Relaxed structures from a DFT study of interstitial Na at the extrinsic stacking fault on (111) in GaAs (F-43m)

They can include metastable forms, forms that only their symmetry keeps from distorting, and reference structures, such as a clean host or a free molecule. Many lattices were held, and may come from another functional. Learned potentials proposed many of the starting structures, and made any amorphous part.

A periodic cell with the fault and a point defect at one site (84 As, 84 Ga and 1 Na atoms, charge +1), relaxed in r2SCAN:
169
Lattice="12.0318 -6.9465 0 0 13.8931 0 0 0 22.9622" pbc="T T T"
As 6.021 -3.476 2.43
As 10.033 -3.478 2.431
As 0.003 -0.001 2.429
As 4.017 -0.002 2.431
As 8.015 0.003 2.421
As 2.01 3.47 2.431
As 6.02 3.467 2.429
As 10.031 3.47 2.43
As 0.008 6.944 2.43
As 4.013 6.943 2.43
As 8.038 6.951 2.42
As 2.01 10.403 2.421
Ga 8.026 -4.631 3.245
Ga 6.019 -1.163 3.245
Ga 10.023 -1.155 3.21
Ga 0.008 2.314 3.246
Ga 4.012 2.314 3.245
Ga 8.027 2.316 3.245
Ga 2.011 5.782 3.245
Ga 6.032 5.791 3.207
Ga 10.034 5.783 3.245
Ga 0.002 9.258 3.245
Ga 4.019 9.258 3.245
Ga 2.01 12.72 3.208
As 8.037 -4.626 5.705
As 6.011 -1.158 5.705
As 9.956 -1.117 5.669
As 0.009 2.312 5.715
As 4.018 2.314 5.713
As 8.019 2.32 5.705
As 2.014 5.784 5.714
As 6.105 5.833 5.666
As 10.045 5.789 5.705
As 0.003 9.246 5.704
As 4.02 9.246 5.704
As 2.012 12.64 5.668
Ga 10.032 -5.793 6.541
Ga 8.001 -2.321 6.541
Ga 11.913 -2.246 6.486
Ga 2.013 1.006 6.485
Ga 6.025 1.153 6.54
Ga 10.021 1.179 6.54
Ga 8.057 4.625 6.54
Ga 12.023 4.604 6.54
Ga 4.151 4.705 6.483
Ga 2.012 8.103 6.54
Ga 6.036 8.127 6.541
Ga 4.033 11.551 6.54
Na 2.029 3.471 7.686
As 8.016 -2.32 9.008
As 11.98 -2.285 9.026
As 2.013 1.084 9.026
As 6.033 1.147 9.007
As 10.028 1.164 9.007
As 8.041 4.626 9.007
As 4.083 4.666 9.027
As 2.011 8.113 9.007
As 6.028 8.112 9.007
As 10.022 8.094 9.008
As 0 11.564 9.007
As 4.024 11.563 9.007
Ga 12.012 -4.651 9.848
Ga 8.029 -4.63 9.841
Ga 6.017 -1.163 9.841
Ga 4.045 2.297 9.849
Ga 8.027 2.315 9.841
Ga 2.013 5.816 9.85
Ga 10.038 5.783 9.841
Ga 0.002 9.255 9.841
Ga 4.02 9.254 9.841
Ga 9.975 -1.129 9.862
Ga 6.084 5.821 9.864
Ga 2.012 12.663 9.862
As 8.026 -4.635 12.288
As 6.021 -1.163 12.287
As 10.026 -1.159 12.3
As 0.005 2.311 12.29
As 4.016 2.311 12.29
As 8.028 2.312 12.287
As 2.011 5.785 12.291
As 6.028 5.789 12.302
As 10.032 5.783 12.287
As 0.004 9.259 12.287
As 4.017 9.259 12.287
As 2.011 12.724 12.3
Ga 10.027 -3.478 13.114
Ga 4.018 -0.008 13.113
Ga 8.02 -0.001 13.12
Ga 2.01 3.469 13.111
Ga 6.026 3.468 13.113
Ga 10.031 3.469 13.114
Ga 0.003 6.947 13.112
Ga 4.017 6.947 13.114
Ga 8.033 6.946 13.121
Ga 2.01 10.408 13.12
Ga 6.021 10.416 13.114
Ga 0.002 13.885 13.112
As 6.021 -3.477 15.578
As 10.031 -3.477 15.578
As 0.005 -0.004 15.577
As 4.015 -0.004 15.577
As 8.024 -0.002 15.582
As 2.01 3.47 15.574
As 6.021 3.47 15.577
As 10.031 3.47 15.578
As 0.005 6.943 15.577
As 4.016 6.943 15.578
As 8.028 6.944 15.583
As 2.01 10.414 15.582
Ga 8.026 -4.633 16.399
Ga 2.01 -1.161 16.397
Ga 6.02 -1.162 16.398
Ga 10.031 -1.161 16.396
Ga 0.006 2.312 16.394
Ga 4.016 2.313 16.394
Ga 8.026 2.313 16.398
Ga 2.01 5.785 16.394
Ga 6.022 5.785 16.396
Ga 10.033 5.785 16.398
Ga 0.004 9.258 16.398
Ga 4.017 9.258 16.398
As 2.009 -1.161 18.849
As 6.02 -1.161 18.85
As 10.031 -1.16 18.85
As 0.005 2.313 18.847
As 4.014 2.313 18.847
As 2.009 5.784 18.847
As 6.02 5.786 18.849
As 0.003 9.259 18.85
As 8.025 -4.633 18.851
As 8.025 2.313 18.85
As 10.031 5.786 18.85
As 4.015 9.259 18.85
Ga 10.032 -5.79 19.659
Ga 4.014 -2.318 19.664
Ga 8.026 -2.318 19.664
Ga 2.01 1.155 19.662
Ga 6.019 1.155 19.659
Ga 10.031 1.155 19.664
Ga 0.004 4.628 19.662
Ga 4.014 4.628 19.662
Ga 8.025 4.629 19.664
Ga 2.01 8.1 19.659
Ga 6.02 8.101 19.664
Ga 0.004 11.575 19.664
As 10.033 -5.79 22.114
As 4.014 -2.318 22.121
As 8.026 -2.318 22.121
As 2.009 1.155 22.119
As 6.017 1.156 22.115
As 10.03 1.155 22.121
As 0.004 4.628 22.119
As 4.014 4.628 22.119
As 8.025 4.629 22.12
As 2.009 8.098 22.114
As 6.02 8.101 22.121
As 0.004 11.575 22.121
Ga 6.02 -3.476 22.932
Ga 10.032 -3.477 22.932
Ga 0.004 -0.001 22.931
Ga 4.015 -0.001 22.932
Ga 8.021 0 22.927
Ga 2.009 3.471 22.931
Ga 6.019 3.47 22.93
Ga 10.03 3.471 22.933
Ga 0.005 6.943 22.931
Ga 4.013 6.943 22.932
Ga 8.03 6.947 22.926
Ga 2.009 10.412 22.926

A periodic cell with the fault and a point defect at one site (84 As, 84 Ga and 1 Na atoms, charge +1), relaxed in r2SCAN:
169
Lattice="12.0318 -6.9465 0 0 13.8931 0 0 0 22.9622" pbc="T T T"
As 6.003 -3.466 2.41
As 10.028 -3.473 2.42
As -0.001 0 2.42
As 4.009 -0.002 2.42
As 8.02 0 2.42
As 2.002 3.474 2.42
As 6.027 3.481 2.41
As 10.025 3.475 2.42
As -0.001 6.933 2.41
As 4.01 6.947 2.42
As 8.022 6.945 2.42
As 2.006 10.422 2.42
Ga 8.01 -4.624 3.198
Ga 2.001 -1.155 3.235
Ga 6.016 -1.154 3.235
Ga 10.023 -1.158 3.235
Ga 0 2.312 3.236
Ga 4.021 2.322 3.198
Ga 8.023 2.314 3.235
Ga 2.008 5.788 3.235
Ga 6.015 5.793 3.235
Ga 10.029 5.791 3.236
Ga 0 9.25 3.198
Ga 4.008 9.26 3.235
As 7.941 -4.585 5.658
As 2.003 -1.157 5.704
As 10.023 -1.17 5.694
As 6.006 -1.149 5.694
As -0.001 2.314 5.704
As 8.033 2.319 5.694
As 4.089 2.362 5.658
As 2.008 5.776 5.694
As 6.025 5.798 5.694
As 10.028 5.79 5.704
As -0.001 9.17 5.658
As 3.998 9.266 5.694
Ga 9.897 -5.714 6.475
Ga 4.012 -2.316 6.53
Ga 8.008 -2.29 6.53
Ga 10.01 1.134 6.53
Ga 2.134 1.232 6.475
Ga 6.044 1.156 6.53
Ga 0 4.633 6.53
Ga 8.02 4.631 6.53
Ga 4.023 4.657 6.53
Ga 2.021 8.081 6.53
Ga 5.987 8.103 6.53
Ga 0 11.429 6.475
Na 0 0 7.68
As 9.964 -5.753 9.017
As 4.021 -2.322 8.997
As 8.015 -2.304 8.997
As 10.019 1.147 8.997
As 2.067 1.193 9.017
As 6.028 1.157 8.997
As -0.001 4.643 8.997
As 4.015 4.642 8.997
As 8.01 4.625 8.997
As 2.012 8.094 8.997
As 6.003 8.103 8.997
As 0 11.506 9.017
Ga 2.032 -1.174 9.839
Ga 6.014 -1.153 9.831
Ga 10.022 -1.162 9.831
Ga -0.001 2.347 9.84
Ga 8.025 2.314 9.831
Ga 2.008 5.785 9.831
Ga 6.016 5.794 9.831
Ga 9.998 5.773 9.839
Ga 4.004 9.26 9.831
Ga 7.96 -4.597 9.852
Ga 4.07 2.35 9.853
Ga -0.001 9.192 9.853
As 8.014 -4.627 12.29
As 2.005 -1.158 12.28
As 6.017 -1.157 12.277
As 10.025 -1.157 12.277
As 0 2.316 12.28
As 4.017 2.32 12.291
As 8.021 2.315 12.277
As 2.006 5.79 12.277
As 6.014 5.79 12.277
As 10.025 5.789 12.28
As 0 9.255 12.29
As 4.01 9.261 12.277
Ga 6.008 -3.469 13.11
Ga 10.024 -3.469 13.103
Ga -0.001 0 13.1
Ga 4.015 0 13.103
Ga 8.02 0 13.104
Ga 2.007 3.478 13.103
Ga 6.022 3.478 13.11
Ga 10.023 3.469 13.103
Ga -0.001 6.939 13.11
Ga 4.01 6.947 13.104
Ga 8.016 6.946 13.103
Ga 2.008 10.416 13.103
As 6.013 -3.471 15.572
As 10.026 -3.473 15.567
As 0 0.001 15.564
As 4.01 0.001 15.567
As 8.021 0.001 15.568
As 2.005 3.474 15.567
As 6.018 3.475 15.572
As 10.027 3.474 15.567
As 0 6.945 15.572
As 4.01 6.947 15.568
As 8.021 6.948 15.567
As 2.005 10.42 15.567
Ga 8.02 -4.63 16.386
Ga 2.005 -1.157 16.384
Ga 6.016 -1.156 16.388
Ga 10.025 -1.157 16.388
Ga 0 2.316 16.384
Ga 4.011 2.317 16.386
Ga 8.022 2.316 16.388
Ga 2.006 5.789 16.388
Ga 6.016 5.791 16.388
Ga 10.027 5.79 16.384
Ga 0 9.262 16.386
Ga 4.01 9.262 16.388
As 8.02 -4.63 18.839
As 2.003 -1.156 18.837
As 6.016 -1.157 18.84
As 10.026 -1.157 18.84
As 0 2.315 18.837
As 4.011 2.316 18.839
As 8.021 2.316 18.84
As 2.005 5.789 18.841
As 6.015 5.79 18.84
As 10.027 5.79 18.837
As 0 9.262 18.839
As 4.01 9.263 18.84
Ga 4.009 -2.313 19.649
Ga 0 4.63 19.649
Ga 8.023 4.633 19.649
Ga 10.026 -5.788 19.652
Ga 8.022 -2.315 19.654
Ga 2.006 1.159 19.652
Ga 6.016 1.158 19.654
Ga 10.026 1.159 19.654
Ga 4.01 4.632 19.654
Ga 2.006 8.106 19.654
Ga 6.016 8.105 19.654
Ga 0 11.578 19.652
As 10.026 -5.788 22.109
As 4.007 -2.313 22.104
As 8.021 -2.315 22.111
As 2.004 1.158 22.109
As 6.015 1.158 22.111
As 10.026 1.158 22.111
As -0.001 4.628 22.104
As 4.01 4.631 22.111
As 8.023 4.633 22.104
As 2.005 8.105 22.111
As 6.016 8.105 22.111
As -0.001 11.578 22.109
Ga 6.011 -3.47 22.916
Ga 10.028 -3.473 22.922
Ga 0 0.001 22.921
Ga 4.009 0 22.922
Ga 8.021 0.001 22.923
Ga 2.003 3.473 22.922
Ga 6.02 3.477 22.916
Ga 10.026 3.476 22.922
Ga 0 6.942 22.916
Ga 4.01 6.947 22.923
Ga 8.022 6.946 22.922
Ga 2.005 10.422 22.922

A periodic cell with the fault and a point defect at one site (84 As, 84 Ga and 1 Na atoms, charge +1), relaxed in r2SCAN:
169
Lattice="12.0318 -6.9465 0 0 13.8931 0 0 0 22.9622" pbc="T T T"
As 6.017 -3.472 2.426
As 10.028 -3.473 2.428
As 0 0 2.426
As 4.011 0 2.426
As 8.021 0 2.427
As 2.006 3.474 2.426
As 6.015 3.473 2.428
As 10.026 3.474 2.427
As 0.001 6.947 2.426
As 4.01 6.947 2.426
As 8.021 6.946 2.427
As 2.006 10.422 2.428
Ga 8.022 -4.631 3.239
Ga 2.006 -1.156 3.24
Ga 6.016 -1.157 3.242
Ga 10.028 -1.157 3.239
Ga 0.002 2.316 3.24
Ga 4.01 2.316 3.241
Ga 8.022 2.315 3.239
Ga 2.006 5.789 3.242
Ga 6.015 5.79 3.239
Ga 10.027 5.79 3.242
Ga 0 9.263 3.239
Ga 4.012 9.264 3.239
As 8.022 -4.632 5.694
As 2.005 -1.155 5.696
As 6.017 -1.157 5.698
As 10.029 -1.156 5.694
As 0.001 2.316 5.696
As 4.011 2.317 5.696
As 8.021 2.314 5.694
As 12.03 2.318 5.695
As 2.005 5.791 5.698
As 6.014 5.791 5.694
As 10.026 5.789 5.698
As 4.013 9.265 5.694
Ga 10.028 -5.787 6.514
Ga 4.009 -2.313 6.514
Ga 8.026 -2.316 6.508
Ga 2.007 1.16 6.515
Ga 6.015 1.159 6.515
Ga 10.027 1.159 6.515
Ga 0.001 4.631 6.514
Ga 4.011 4.632 6.515
Ga 8.017 4.63 6.507
Ga 2.007 8.111 6.508
Ga 6.017 8.106 6.515
Ga 0.001 11.579 6.514
As 10.026 -5.786 8.989
As 4.007 -2.315 8.989
As 8.032 -2.321 8.979
As 12.03 -2.316 8.989
As 2.005 1.159 8.99
As 6.014 1.161 8.989
As 10.026 1.159 8.988
As 4.011 4.63 8.989
As 8.009 4.625 8.978
As 2.005 8.119 8.979
As 6.015 8.105 8.988
As 0.002 11.578 8.989
Ga 2.004 -1.153 9.806
Ga 6.025 -1.163 9.77
Ga 10.027 -1.154 9.805
Ga 0.002 2.314 9.806
Ga 4.006 2.315 9.807
Ga 8.021 2.313 9.805
Ga 12.028 2.317 9.805
Ga 2.004 5.801 9.77
Ga 6.013 5.792 9.805
Ga 10.015 5.784 9.768
Ga 4.013 9.264 9.805
Ga 8.019 9.26 9.805
As 6.093 -1.202 12.226
As 9.944 5.742 12.225
As 2.004 5.88 12.226
As 2.004 -1.155 12.272
As 10.038 -1.16 12.262
As -0.001 2.315 12.272
As 4.009 2.317 12.273
As 8.011 2.307 12.262
As 12.029 2.329 12.262
As 6.003 5.786 12.262
As 4.013 9.275 12.262
As 8.029 9.255 12.262
Ga 4.137 -0.071 13.043
Ga 2.004 3.62 13.043
Ga 11.899 6.871 13.041
Ga 10.023 -3.471 13.098
Ga 8.047 0.002 13.097
Ga 12.015 0.024 13.098
Ga 10.013 3.447 13.097
Ga 6.017 3.475 13.099
Ga 7.991 6.95 13.098
Ga 4.025 6.97 13.097
Ga 2.005 10.419 13.097
Ga 6.027 10.396 13.098
Na 1.993 1.151 14.248
As 10.014 -3.467 15.565
As 4.07 -0.036 15.584
As 8.032 0.001 15.564
As 12.024 0.01 15.564
As 2.003 3.542 15.583
As 6.025 3.479 15.565
As 10.02 3.461 15.564
As 8.007 6.947 15.565
As 11.965 6.909 15.585
As 4.016 6.956 15.564
As 2.004 10.407 15.564
As 6.02 10.409 15.565
Ga 12.002 -4.616 16.408
Ga 6.073 -1.191 16.42
Ga 10.031 -1.156 16.398
Ga 4.036 2.331 16.406
Ga 8.019 2.31 16.399
Ga 12.027 2.319 16.399
Ga 6.009 5.79 16.399
Ga 9.964 5.753 16.422
Ga 2.004 5.856 16.42
Ga 4.014 9.266 16.398
Ga 8.021 9.257 16.399
Ga 2.003 12.704 16.408
As 10.026 -1.157 18.847
As 8.021 2.314 18.847
As 12.03 2.314 18.847
As 6.015 5.79 18.847
As 4.011 9.261 18.847
As 8.019 9.262 18.847
As 12.031 -4.631 18.851
As 2.004 -1.159 18.851
As 6.021 -1.162 18.861
As 4.01 2.316 18.85
As 2.004 5.796 18.86
As 10.018 5.784 18.862
Ga 8.028 -2.319 19.674
Ga 12.028 -2.312 19.667
Ga 2.005 1.158 19.666
Ga 6.02 1.158 19.667
Ga 10.026 1.158 19.668
Ga 4.013 4.634 19.667
Ga 8.013 4.626 19.674
Ga 12.03 4.626 19.667
Ga 2.005 8.112 19.674
Ga 6.015 8.104 19.668
Ga 10.021 8.105 19.667
Ga 4.012 11.573 19.667
As 10.026 -5.789 22.118
As 4.011 -2.315 22.119
As 8.024 -2.317 22.123
As 2.006 1.158 22.117
As 6.016 1.158 22.119
As 10.026 1.158 22.119
As 0 4.631 22.118
As 4.01 4.631 22.118
As 8.019 4.63 22.123
As 2.006 8.107 22.122
As 6.016 8.104 22.119
As 0 11.577 22.118
Ga 6.017 -3.473 22.934
Ga 10.028 -3.474 22.938
Ga 0 0 22.933
Ga 4.011 0 22.935
Ga 8.022 0 22.936
Ga 2.006 3.474 22.935
Ga 6.015 3.472 22.937
Ga 10.026 3.473 22.936
Ga 0.001 6.947 22.934
Ga 4.011 6.947 22.936
Ga 8.021 6.946 22.936
Ga 2.006 10.422 22.938

A periodic cell with the fault and a point defect at one site (84 As, 84 Ga and 1 Na atoms, charge +1), relaxed in r2SCAN:
169
Lattice="12.0318 -6.9465 0 0 13.8931 0 0 0 22.9622" pbc="T T T"
Ga 4.044 -0.018 0.005
Ga 2.007 3.51 0.005
Ga 12.002 6.928 0.005
As 6.019 -3.474 2.433
As 10.028 -3.473 2.432
As 8.024 -0.001 2.434
As 2.007 3.481 2.45
As 6.018 3.474 2.432
As 10.027 3.473 2.434
As 0.002 6.948 2.433
As 4.012 6.948 2.434
As 8.022 6.946 2.434
As 2.007 10.42 2.433
As 4.019 -0.004 2.45
As 12.027 6.943 2.45
Ga 8.024 -4.632 3.248
Ga 10.03 -1.157 3.249
Ga 8.023 2.315 3.249
Ga 6.017 5.789 3.248
Ga 0.001 9.263 3.249
Ga 4.013 9.263 3.249
Ga 6.025 -1.162 3.258
Ga -0.001 2.318 3.253
Ga 4.016 2.318 3.253
Ga 2.007 5.797 3.258
Ga 10.021 5.785 3.258
Ga 2.008 12.732 3.254
As 8.023 -4.63 5.701
As 2.006 -1.158 5.706
As 6.019 -1.159 5.708
As 10.028 -1.158 5.701
As 0.001 2.316 5.706
As 4.012 2.316 5.706
As 8.021 2.316 5.701
As 2.006 5.792 5.708
As 6.016 5.788 5.7
As 10.025 5.788 5.708
As 0.001 9.263 5.701
As 4.011 9.264 5.701
Ga 10.026 -5.788 6.523
Ga 4.012 -2.315 6.524
Ga 8.025 -2.316 6.523
Ga 2.007 1.159 6.525
Ga 6.018 1.158 6.524
Ga 10.027 1.159 6.515
Ga 0.001 4.632 6.524
Ga 4.011 4.632 6.523
Ga 8.021 4.631 6.523
Ga 2.007 8.107 6.523
Ga 6.017 8.104 6.514
Ga 0.001 11.577 6.524
As 10.025 -5.788 8.993
As 4.011 -2.315 8.993
As 8.022 -2.315 8.991
As 2.005 1.158 8.996
As 6.016 1.158 8.993
As 10.025 1.159 8.982
As -0.001 4.632 8.993
As 4.009 4.632 8.993
As 8.019 4.631 8.991
As 12.03 4.632 8.993
As 2.004 8.106 8.991
As 6.015 8.105 8.982
Ga 12.029 -4.63 9.806
Ga 6.017 -1.158 9.805
Ga 10.025 -1.153 9.8
Ga 4.011 2.317 9.806
Ga 8.023 2.315 9.8
Ga 12.027 2.314 9.8
Ga 2.004 5.792 9.805
Ga 6.015 5.793 9.8
Ga 10.024 5.789 9.805
Ga 4.013 9.26 9.8
Ga 8.016 9.261 9.8
Ga 2.004 12.734 9.806
As 12.029 -4.631 12.265
As 6.019 -1.159 12.261
As 10.023 -1.149 12.254
As 4.01 2.316 12.265
As 8.028 2.313 12.254
As 12.023 2.31 12.254
As 2.004 5.793 12.261
As 6.016 5.798 12.254
As 10.021 5.787 12.261
As 4.016 9.256 12.254
As 8.011 9.259 12.254
As 2.004 12.734 12.264
Ga 10.014 -3.467 13.044
Ga 6.025 3.48 13.045
Ga 2.003 10.407 13.043
Ga 4.014 -0.003 13.072
Ga 8.018 0.002 13.083
Ga 12.029 -0.002 13.083
Ga 2.003 3.48 13.072
Ga 10.027 3.474 13.083
Ga 4.009 6.945 13.082
Ga 8.02 6.949 13.083
Ga 12.024 6.943 13.071
Ga 6.012 10.42 13.083
As 9.928 -3.417 15.519
As 4.024 -0.011 15.549
As 2.003 3.492 15.549
As 6.11 3.529 15.52
As 12.015 6.936 15.548
As 2.004 10.305 15.519
As 8.013 0.01 15.557
As 12.026 -0.011 15.556
As 10.037 3.476 15.556
As 4.014 6.935 15.556
As 8.027 6.956 15.557
As 6.003 10.422 15.557
Ga 11.878 -4.542 16.323
Ga 4.161 2.401 16.327
Ga 2.004 12.556 16.326
Ga 6.026 -1.163 16.393
Ga 10.014 -1.124 16.397
Ga 8.054 2.31 16.398
Ga 12.007 2.29 16.397
Ga 2.004 5.801 16.393
Ga 6.026 5.821 16.398
Ga 10.015 5.784 16.393
Ga 4.033 9.236 16.397
Ga 7.986 9.256 16.397
Na 1.997 1.154 17.207
As 8.017 -4.629 18.847
As 6.019 -1.159 18.845
As 10.023 -1.154 18.847
As 8.025 2.318 18.848
As 2.005 5.792 18.844
As 6.02 5.792 18.847
As 10.024 5.788 18.845
As -0.001 9.257 18.847
As 4.011 9.257 18.847
As 12.011 -4.619 18.858
As 4.029 2.326 18.858
As 2.005 12.712 18.859
Ga 4.025 -2.325 19.673
Ga 8.023 -2.315 19.67
Ga 6.031 1.15 19.673
Ga 10.026 1.158 19.673
Ga -0.001 4.649 19.672
Ga 4.012 4.648 19.673
Ga 8.021 4.631 19.67
Ga 12.018 4.621 19.673
Ga 2.006 8.105 19.67
Ga 6.016 8.104 19.673
Ga 10.011 8.097 19.673
Ga 2.005 1.159 19.852
As 8.023 -2.316 22.122
As 12.03 -2.311 22.123
As 6.023 1.158 22.124
As 10.028 1.158 22.124
As 4.015 4.636 22.124
As 8.022 4.631 22.122
As 2.007 8.105 22.121
As 6.017 8.104 22.124
As 10.022 8.105 22.124
As -0.001 11.572 22.124
As 4.014 11.572 22.124
As 2.007 1.158 22.242
Ga 6.022 -3.475 22.944
Ga 10.027 -3.472 22.944
Ga 8.027 -0.002 22.945
Ga 6.019 3.474 22.943
Ga 10.024 3.471 22.945
Ga 8.019 6.944 22.945
Ga 0.002 6.951 22.944
Ga 4.012 6.951 22.944
Ga 2.007 10.418 22.944

A periodic cell with the fault and a point defect at one site (84 As, 84 Ga and 1 Na atoms, charge +1), relaxed in r2SCAN:
169
Lattice="12.0318 -6.9465 0 0 13.8931 0 0 0 22.9622" pbc="T T T"
As 10.023 -3.477 2.434
As 4.008 -0.005 2.435
As 8.02 -0.005 2.433
As 12.029 -0.004 2.434
As 2.003 3.469 2.437
As 6.014 3.469 2.434
As 10.024 3.469 2.423
As 4.009 6.942 2.434
As 8.018 6.941 2.432
As 12.03 6.942 2.434
As 2.003 10.416 2.432
As 6.014 10.415 2.422
Ga 12.028 -4.636 3.245
Ga 6.015 -1.166 3.238
Ga 10.024 -1.162 3.246
Ga 4.009 2.31 3.246
Ga 8.022 2.312 3.238
Ga 12.027 2.314 3.238
Ga 2.003 5.785 3.246
Ga 6.015 5.785 3.245
Ga 10.024 5.781 3.239
Ga 4.011 9.26 3.238
Ga 8.016 9.258 3.238
Ga 2.003 12.73 3.245
As 12.03 -4.638 5.707
As 6.017 -1.174 5.695
As 10.022 -1.162 5.704
As 4.01 2.308 5.707
As 8.029 2.312 5.695
As 12.024 2.315 5.695
As 2.004 5.783 5.707
As 6.018 5.783 5.703
As 10.024 5.773 5.695
As 4.017 9.262 5.695
As 8.011 9.259 5.695
As 2.004 12.725 5.704
Ga 8.022 -2.324 6.525
Ga 12.026 -2.319 6.515
Ga 2.004 1.145 6.516
Ga 6.027 1.144 6.485
Ga 10.029 1.151 6.525
Ga 4.016 4.628 6.515
Ga 8.02 4.622 6.525
Ga 12.03 4.626 6.525
Ga 2.006 8.111 6.485
Ga 6.013 8.097 6.524
Ga 10.014 8.092 6.486
Ga 4.011 11.573 6.525
As 4.016 -2.312 8.999
As 8.029 -2.333 8.999
As 12.016 -2.314 8.991
As 2.005 1.132 8.992
As 6.114 1.093 8.961
As 10.04 1.148 8.999
As 4.027 4.632 8.991
As 8.014 4.613 8.998
As 12.028 4.635 8.998
As 9.928 8.04 8.961
As 6.004 8.094 8.998
As 2.006 8.21 8.961
Ga 11.877 -4.727 9.767
Ga 6.028 -1.199 9.839
Ga 10.016 -1.16 9.837
Ga 4.164 2.218 9.766
Ga 8.056 2.313 9.839
Ga 12.009 2.334 9.839
Ga 10.015 5.748 9.839
Ga 6.027 5.786 9.836
Ga 2.005 5.959 9.767
Ga 4.034 9.28 9.839
Ga 7.986 9.261 9.839
Ga 2.006 12.715 9.837
Na 2.007 3.469 10.649
As 12.012 -4.65 12.297
As 6.022 -1.169 12.286
As 10.027 -1.165 12.286
As 4.03 2.296 12.296
As 8.028 2.304 12.286
As 2.007 5.804 12.297
As 6.018 5.78 12.286
As 10.022 5.778 12.286
As 0.001 9.26 12.286
As 4.012 9.26 12.286
As 8.017 9.251 12.286
As 2.007 12.727 12.286
Ga 10.011 -3.476 13.119
Ga 4.015 -0.024 13.119
Ga 8.023 -0.009 13.116
Ga 12.02 0.003 13.118
Ga 6.032 3.469 13.117
Ga 10.027 3.465 13.118
Ga 4.023 6.949 13.118
Ga 8.02 6.937 13.116
Ga 12.029 6.922 13.118
Ga 2.006 10.413 13.116
Ga 6.017 10.412 13.118
Ga 2.005 3.465 13.297
As 10.021 -3.479 15.583
As 4.012 -0.013 15.583
As 8.022 -0.007 15.58
As 12.028 -0.003 15.582
As 6.022 3.467 15.581
As 10.027 3.466 15.582
As 4.016 6.943 15.582
As 8.021 6.939 15.58
As 2.006 10.413 15.58
As 6.016 10.413 15.582
As -0.001 13.88 15.582
As 2.005 3.466 15.698
Ga 12 -4.657 16.426
Ga 6.02 -1.167 16.405
Ga 10.025 -1.163 16.406
Ga 4.043 2.29 16.426
Ga 8.025 2.306 16.405
Ga 2.006 5.819 16.426
Ga 6.019 5.782 16.406
Ga 10.023 5.779 16.405
Ga 0.001 9.259 16.405
Ga 4.011 9.259 16.405
Ga 8.018 9.253 16.405
Ga 2.006 12.726 16.406
As 12.024 -4.64 18.871
As 6.016 -1.164 18.855
As 10.025 -1.163 18.855
As 4.016 2.306 18.871
As 8.021 2.309 18.855
As 2.004 5.791 18.871
As 6.015 5.783 18.855
As 10.024 5.783 18.855
As -0.001 9.258 18.856
As 4.009 9.258 18.855
As 8.019 9.255 18.855
As 2.004 12.729 18.855
Ga 8.02 -2.322 19.67
Ga 12.028 -2.319 19.674
Ga 2.004 1.149 19.674
Ga 6.022 1.148 19.68
Ga 10.027 1.153 19.67
Ga 4.012 4.627 19.674
Ga 8.02 4.624 19.67
Ga 12.03 4.626 19.67
Ga 2.005 8.107 19.68
Ga 6.014 8.098 19.67
Ga 10.018 8.095 19.68
Ga 4.01 11.573 19.67
As 8.02 -2.32 22.123
As 12.029 -2.319 22.128
As 2.003 1.154 22.128
As 6.016 1.152 22.131
As 10.025 1.153 22.123
As 4.008 4.627 22.127
As 8.017 4.627 22.123
As 12.029 4.628 22.123
As 2.003 8.104 22.131
As 6.013 8.099 22.123
As 10.022 8.099 22.131
As 4.008 11.575 22.123
Ga 10.024 -3.477 22.94
Ga 4.009 -0.004 22.941
Ga 8.022 -0.005 22.94
Ga 12.03 -0.003 22.94
Ga 2.003 3.47 22.941
Ga 6.014 3.469 22.94
Ga 10.024 3.47 22.932
Ga 4.009 6.943 22.94
Ga 8.016 6.941 22.94
Ga 12.029 6.943 22.94
Ga 2.003 10.42 22.94
Ga 6.014 10.416 22.931
